Relaxed structures from a DFT study of CH3NCH adsorbed on Si-terminated C54-TiSi2(111)

They can include metastable forms and reference structures, such as a clean host or a free molecule. Learned potentials proposed many of the starting structures, and made any amorphous part.

A slab (C2H4NSi48Ti24), relaxed in rev-vdW-DF2 with the first 30 atoms held:
79
Lattice="11.8869 0 0 -3.2621 11.4608 0 0 0 22.5" pbc="T T F"
Si 0.07 2.651 6
Si 6.014 2.651 6
Si 2.945 6.471 6
Si 8.889 6.471 6
Si -0.123 10.292 6
Si 5.82 10.292 6
Si 3.042 1.896 6.934
Si 8.986 1.896 6.934
Si -0.026 5.716 6.934
Si 5.917 5.716 6.934
Si 2.849 9.536 6.934
Si 8.792 9.536 6.934
Ti 5.072 0.384 7.256
Ti 11.016 0.384 7.256
Ti 2.004 4.204 7.256
Ti 7.947 4.204 7.256
Ti -1.065 8.024 7.256
Ti 4.879 8.024 7.256
Ti -0.968 3.448 8.19
Ti 4.975 3.448 8.19
Ti 1.907 7.269 8.19
Ti 7.85 7.269 8.19
Ti -1.162 11.089 8.19
Ti 4.782 11.089 8.19
Si 1.062 1.936 8.512
Si 7.005 1.936 8.512
Si 3.937 5.757 8.512
Si 9.88 5.757 8.512
Si 0.868 9.577 8.512
Si 6.812 9.577 8.512
Si 9.924 1.213 9.442
Si 3.997 1.203 9.462
Si 0.931 5.025 9.458
Si 6.862 5.029 9.452
Si 3.799 8.85 9.45
Si -2.124 8.856 9.46
Si 2.922 3.446 9.731
Si 8.863 3.46 9.73
Si -0.139 7.271 9.739
Si 5.781 7.273 9.71
Si 2.74 11.094 9.725
Si 8.648 11.095 9.773
Si -0.055 2.676 10.512
Si 5.885 2.713 10.535
Si 2.812 6.522 10.547
Si 8.781 6.499 10.54
Si -0.204 10.336 10.497
Si 5.723 10.389 10.63
Ti 7.909 1.208 11.066
Ti -1.072 4.986 11.128
Ti 4.853 5.003 11.12
Ti 7.748 8.799 11.052
Ti 2 1.161 11.15
Ti 1.819 8.835 11.159
Ti 4.98 0.429 11.897
Ti 1.888 4.271 11.888
Ti 7.793 4.264 11.892
Ti -1.206 8.072 11.902
Ti 4.732 8.053 11.888
Ti 10.839 0.441 11.993
Si 6.705 6.546 12.199
Si 3.809 10.425 12.238
Si 3.819 2.725 12.256
Si 9.709 2.739 12.277
Si 0.749 6.558 12.257
Si -2.476 10.269 12.476
Si 0.148 2.708 12.845
Si -0.081 10.309 12.836
Si 6.164 2.592 12.894
Si 3.088 6.42 12.915
Si 9.038 6.403 12.906
Si 6.21 9.74 13.034
N 8.529 11.052 13.903
C 7.149 10.906 14.053
H 1.604 0.603 14.643
H 9.961 0.065 14.838
C 0.616 0.273 14.99
H 0.049 1.152 15.339
H -2.517 11.032 15.831

A slab (C2H4NSi48Ti24), relaxed in rev-vdW-DF2 with the first 30 atoms held:
79
Lattice="11.8869 0 0 -3.2621 11.4608 0 0 0 22.5" pbc="T T F"
Si 0.07 2.651 6
Si 6.014 2.651 6
Si 2.945 6.471 6
Si 8.889 6.471 6
Si -0.123 10.292 6
Si 5.82 10.292 6
Si 3.042 1.896 6.934
Si 8.986 1.896 6.934
Si -0.026 5.716 6.934
Si 5.917 5.716 6.934
Si 2.849 9.536 6.934
Si 8.792 9.536 6.934
Ti 5.072 0.384 7.256
Ti 11.016 0.384 7.256
Ti 2.004 4.204 7.256
Ti 7.947 4.204 7.256
Ti -1.065 8.024 7.256
Ti 4.879 8.024 7.256
Ti -0.968 3.448 8.19
Ti 4.975 3.448 8.19
Ti 1.907 7.269 8.19
Ti 7.85 7.269 8.19
Ti -1.162 11.089 8.19
Ti 4.782 11.089 8.19
Si 1.062 1.936 8.512
Si 7.005 1.936 8.512
Si 3.937 5.757 8.512
Si 9.88 5.757 8.512
Si 0.868 9.577 8.512
Si 6.812 9.577 8.512
Si 9.933 1.212 9.446
Si 3.995 1.203 9.462
Si 0.932 5.023 9.456
Si 6.863 5.029 9.453
Si -2.13 8.85 9.462
Si 3.792 8.842 9.452
Si 2.92 3.444 9.733
Si 8.861 3.457 9.724
Si -0.138 7.27 9.736
Si 5.777 7.271 9.713
Si 2.735 11.094 9.725
Si 8.674 11.092 9.79
Si -0.056 2.671 10.536
Si 5.884 2.709 10.538
Si 8.778 6.507 10.542
Si -0.21 10.33 10.49
Si 2.812 6.519 10.554
Si 5.699 10.387 10.586
Ti 2.005 1.159 11.147
Ti 7.914 1.215 11.076
Ti -1.071 4.992 11.114
Ti 4.854 5 11.123
Ti 7.734 8.814 11.072
Ti 1.811 8.834 11.166
Ti 4.976 0.434 11.898
Ti 10.833 0.452 11.936
Ti 1.876 4.26 11.893
Ti 7.798 4.261 11.889
Ti -1.202 8.073 11.899
Ti 4.742 8.05 11.907
Si 6.71 6.539 12.202
Si 3.797 10.431 12.248
Si 3.818 2.727 12.26
Si 9.732 2.75 12.264
Si 0.75 6.555 12.255
Si -2.511 10.223 12.572
Si -0.1 10.333 12.824
Si 6.16 2.603 12.898
Si 0.168 2.676 12.888
Si 3.087 6.418 12.923
Si 9.048 6.392 12.905
Si 6.199 9.873 12.936
C 8.473 11.136 13.912
N 7.086 11.01 14.024
H 0.315 0.327 14.658
H 8.589 0.311 14.906
C 9.668 0.287 15.104
H 10.043 1.321 15.149
H 6.594 11.242 16.064

A slab (C2H4NSi48Ti24), relaxed in rev-vdW-DF2 with the first 30 atoms held:
79
Lattice="11.8869 0 0 -3.2621 11.4608 0 0 0 22.5" pbc="T T F"
Si 0.07 2.651 6
Si 6.014 2.651 6
Si 2.945 6.471 6
Si 8.889 6.471 6
Si -0.123 10.292 6
Si 5.82 10.292 6
Si 3.042 1.896 6.934
Si 8.986 1.896 6.934
Si -0.026 5.716 6.934
Si 5.917 5.716 6.934
Si 2.849 9.536 6.934
Si 8.792 9.536 6.934
Ti 5.072 0.384 7.256
Ti 11.016 0.384 7.256
Ti 2.004 4.204 7.256
Ti 7.947 4.204 7.256
Ti -1.065 8.024 7.256
Ti 4.879 8.024 7.256
Ti -0.968 3.448 8.19
Ti 4.975 3.448 8.19
Ti 1.907 7.269 8.19
Ti 7.85 7.269 8.19
Ti -1.162 11.089 8.19
Ti 4.782 11.089 8.19
Si 1.062 1.936 8.512
Si 7.005 1.936 8.512
Si 3.937 5.757 8.512
Si 9.88 5.757 8.512
Si 0.868 9.577 8.512
Si 6.812 9.577 8.512
Si 0.926 5.046 9.445
Si -2.146 8.84 9.45
Si 3.998 1.21 9.467
Si 9.949 1.208 9.456
Si 6.874 5.026 9.465
Si 3.8 8.854 9.452
Si 8.873 3.453 9.741
Si -0.149 7.278 9.719
Si 5.802 7.262 9.74
Si 2.73 11.095 9.713
Si 8.657 11.071 9.721
Si 2.906 3.469 9.752
Si -0.033 2.719 10.505
Si 5.908 2.698 10.526
Si 8.767 6.502 10.538
Si -0.26 10.332 10.533
Si 5.699 10.329 10.536
Si 2.832 6.58 10.624
Ti 1.96 1.147 11.086
Ti 7.943 1.174 11.107
Ti -1.06 5.007 11.14
Ti 7.748 8.812 11.114
Ti 1.765 8.86 11.072
Ti 4.853 4.976 11.209
Ti 4.956 0.393 11.89
Ti 10.886 0.441 11.893
Ti 7.788 4.268 11.892
Ti -1.181 8.056 11.889
Ti 4.733 8.106 11.874
Ti 1.964 4.294 11.993
Si -2.313 10.362 12.248
Si 3.635 10.362 12.235
Si 9.719 2.75 12.277
Si 0.857 6.586 12.296
Si 6.662 6.59 12.296
Si 3.784 2.544 12.354
Si 0.156 2.65 12.841
Si 6.237 2.473 12.866
Si 9.002 6.44 12.896
Si 0.028 10.215 12.891
Si 5.974 10.238 12.894
Si 3.123 6.561 13.184
C 3.756 4.834 13.351
H 4.88 4.833 13.415
N 3.132 3.598 13.681
H 2.228 2.326 15.083
C 2.773 3.281 15.062
H 2.128 4.073 15.473
H 3.681 3.193 15.682

A slab (C2H4NSi48Ti24), relaxed in rev-vdW-DF2 with the first 30 atoms held:
79
Lattice="11.8869 0 0 -3.2621 11.4608 0 0 0 22.5" pbc="T T F"
Si 0.07 2.651 6
Si 6.014 2.651 6
Si 2.945 6.471 6
Si 8.889 6.471 6
Si -0.123 10.292 6
Si 5.82 10.292 6
Si 3.042 1.896 6.934
Si 8.986 1.896 6.934
Si -0.026 5.716 6.934
Si 5.917 5.716 6.934
Si 2.849 9.536 6.934
Si 8.792 9.536 6.934
Ti 5.072 0.384 7.256
Ti 11.016 0.384 7.256
Ti 2.004 4.204 7.256
Ti 7.947 4.204 7.256
Ti -1.065 8.024 7.256
Ti 4.879 8.024 7.256
Ti -0.968 3.448 8.19
Ti 4.975 3.448 8.19
Ti 1.907 7.269 8.19
Ti 7.85 7.269 8.19
Ti -1.162 11.089 8.19
Ti 4.782 11.089 8.19
Si 1.062 1.936 8.512
Si 7.005 1.936 8.512
Si 3.937 5.757 8.512
Si 9.88 5.757 8.512
Si 0.868 9.577 8.512
Si 6.812 9.577 8.512
Si 4.003 1.216 9.443
Si 9.966 1.211 9.462
Si 0.935 5.037 9.45
Si 6.866 5.038 9.461
Si -2.149 8.836 9.453
Si 3.804 8.855 9.455
Si 8.841 3.426 9.724
Si 2.926 3.455 9.715
Si -0.146 7.281 9.723
Si 5.796 7.28 9.732
Si 2.725 11.111 9.726
Si 8.692 11.083 9.728
Si 0.027 2.736 10.523
Si 2.814 6.539 10.532
Si 8.758 6.501 10.537
Si -0.26 10.326 10.549
Si 5.707 10.341 10.532
Si 5.917 2.73 10.68
Ti 1.995 1.174 11.101
Ti -1.064 5.009 11.135
Ti 4.828 5.026 11.067
Ti 1.798 8.828 11.123
Ti 7.741 8.815 11.136
Ti 7.983 1.2 11.2
Ti 4.867 0.387 11.894
Ti 10.931 0.45 11.873
Ti 1.894 4.267 11.89
Ti -1.206 8.066 11.89
Ti 4.74 8.098 11.899
Ti 7.807 4.247 11.951
Si 3.885 2.756 12.171
Si 9.846 2.769 12.172
Si 6.663 6.545 12.255
Si 0.764 6.574 12.251
Si -2.309 10.369 12.263
Si 3.609 10.379 12.26
Si 0.263 2.581 12.909
Si 3.107 6.42 12.887
Si 9.003 6.446 12.892
Si 0.012 10.18 12.924
Si 5.939 10.322 12.891
Si 6.302 1.89 13.1
C 8.241 2.404 13.318
N 7.121 3.335 13.737
H 8.762 1.969 14.187
C 7.106 3.895 15.088
H 6.23 4.554 15.182
H 8.017 4.49 15.254
H 7.045 3.099 15.849

A slab (C2H4NSi48Ti24), relaxed in rev-vdW-DF2 with the first 30 atoms held:
79
Lattice="11.8869 0 0 -3.2621 11.4608 0 0 0 22.5" pbc="T T F"
Si 0.07 2.651 6
Si 6.014 2.651 6
Si 2.945 6.471 6
Si 8.889 6.471 6
Si -0.123 10.292 6
Si 5.82 10.292 6
Si 3.042 1.896 6.934
Si 8.986 1.896 6.934
Si -0.026 5.716 6.934
Si 5.917 5.716 6.934
Si 2.849 9.536 6.934
Si 8.792 9.536 6.934
Ti 5.072 0.384 7.256
Ti 11.016 0.384 7.256
Ti 2.004 4.204 7.256
Ti 7.947 4.204 7.256
Ti -1.065 8.024 7.256
Ti 4.879 8.024 7.256
Ti -0.968 3.448 8.19
Ti 4.975 3.448 8.19
Ti 1.907 7.269 8.19
Ti 7.85 7.269 8.19
Ti -1.162 11.089 8.19
Ti 4.782 11.089 8.19
Si 1.062 1.936 8.512
Si 7.005 1.936 8.512
Si 3.937 5.757 8.512
Si 9.88 5.757 8.512
Si 0.868 9.577 8.512
Si 6.812 9.577 8.512
Si -2.156 8.854 9.442
Si 4 1.205 9.458
Si 9.931 1.208 9.452
Si 0.944 5.035 9.46
Si 6.868 5.029 9.45
Si 3.803 8.843 9.462
Si 2.93 3.451 9.739
Si 8.85 3.452 9.709
Si 5.809 7.273 9.725
Si 2.729 11.086 9.731
Si 8.669 11.1 9.73
Si -0.17 7.275 9.773
Si -0.037 2.678 10.54
Si 5.88 2.701 10.547
Si 2.864 6.515 10.497
Si -0.249 10.316 10.512
Si 5.691 10.354 10.535
Si 8.791 6.568 10.632
Ti 1.996 1.165 11.127
Ti 7.921 1.183 11.12
Ti -1.071 4.978 11.052
Ti 1.807 8.801 11.15
Ti 7.715 8.849 11.065
Ti 4.887 5.015 11.159
Ti 4.957 0.45 11.888
Ti 10.861 0.443 11.892
Ti 1.863 4.25 11.902
Ti 7.802 4.232 11.887
Ti 4.787 8.069 11.897
Ti -1.241 8.081 11.992
Si 9.775 2.725 12.199
Si 6.879 6.604 12.239
Si 3.818 2.737 12.258
Si -2.37 10.379 12.277
Si 3.626 10.365 12.256
Si 0.594 6.448 12.475
Si 2.989 6.486 12.836
Si -0.045 10.349 12.845
Si 0.221 2.579 12.906
Si 6.157 2.599 12.915
Si 5.971 10.232 12.894
Si 9.281 5.918 13.036
N -0.287 7.234 13.9
C -1.667 7.085 14.053
H 1.411 8.254 14.636
H -2.118 7.707 14.835
C 0.427 7.915 14.987
H -0.145 8.789 15.34
H 0.565 7.212 15.824
